Relaxed structures from a DFT study of gaseous AlMe(NiPr2); name: (diisopropylamido)(methyl)aluminium

They can include metastable forms and fragments. An ion may have rearranged or come apart. Learned potentials proposed many of the starting structures.

The neutral form of AlMe(NiPr2) (1 Al, 7 C, 17 H and 1 N atoms, doublet), relaxed in ωB97X-D3(BJ):
26
pbc="F F F"
Al 0.873 1.847 -0.603
C 1.042 3.149 0.873
H 1.665 2.735 1.685
H 0.05 3.379 1.301
H 1.497 4.097 0.548
C 1.292 -1.3 -1.767
C -0.044 -0.829 -1.185
C -1.015 -0.412 -2.293
N 0.15 0.251 -0.205
C -0.294 -0.04 1.168
C -1.806 -0.282 1.258
C 0.501 -1.182 1.812
H 1.783 -0.477 -2.314
H 1.154 -2.137 -2.471
H 1.971 -1.626 -0.964
H -0.493 -1.69 -0.662
H -1.981 -0.102 -1.865
H -1.194 -1.235 -3.005
H -0.605 0.442 -2.86
H -0.082 0.867 1.758
H -2.117 -0.42 2.306
H -2.358 0.574 0.842
H -2.107 -1.184 0.703
H 0.337 -2.138 1.289
H 0.2 -1.325 2.863
H 1.58 -0.962 1.786

The cation of AlMe(NiPr2) (1 Al, 7 C, 17 H and 1 N atoms, charge +1, singlet), relaxed in ωB97X-D3(BJ):
26
pbc="F F F"
Al 0.123 0.197 1.537
C 0.3 0.432 3.42
H 1.176 -0.119 3.796
H 0.427 1.498 3.666
H -0.597 0.059 3.941
C 2.167 -0.898 0.172
C 1.11 -0.625 -0.897
C 0.707 -1.887 -1.653
N -0.009 -0.025 -0.169
C -1.257 0.412 -0.798
C -1.033 1.46 -1.883
C -2.102 0.943 0.361
H 3.098 -1.323 -0.226
H 1.788 -1.637 0.912
H 2.466 0.04 0.689
H 1.518 0.112 -1.611
H -0.054 -1.668 -2.417
H 0.296 -2.642 -0.963
H 1.576 -2.322 -2.169
H -1.775 -0.46 -1.234
H -0.522 2.346 -1.472
H -0.419 1.058 -2.702
H -1.993 1.78 -2.316
H -1.605 1.819 0.835
H -3.097 1.299 0.062
H -2.289 0.15 1.119

The anion of AlMe(NiPr2) (1 Al, 7 C, 17 H and 1 N atoms, charge -1, singlet), relaxed in ωB97X-D3(BJ):
26
pbc="F F F"
Al 0.472 2.227 0.463
C 0.859 2.777 -1.484
H -0.097 3.132 -1.924
H 1.301 2.056 -2.198
H 1.522 3.663 -1.45
C 1.42 -0.827 -1.232
C 0.013 -0.56 -0.675
C -0.959 -0.143 -1.789
N 0.03 0.396 0.429
C -0.355 -0.177 1.716
C -1.819 -0.646 1.761
C 0.594 -1.28 2.212
H 1.865 0.104 -1.611
H 1.401 -1.566 -2.056
H 2.076 -1.21 -0.435
H -0.356 -1.536 -0.305
H -1.974 -0.028 -1.376
H -0.993 -0.896 -2.599
H -0.661 0.821 -2.223
H -0.271 0.657 2.439
H -2.096 -1.002 2.77
H -2.483 0.19 1.491
H -2.009 -1.473 1.055
H 0.584 -2.163 1.548
H 0.312 -1.624 3.223
H 1.625 -0.893 2.25
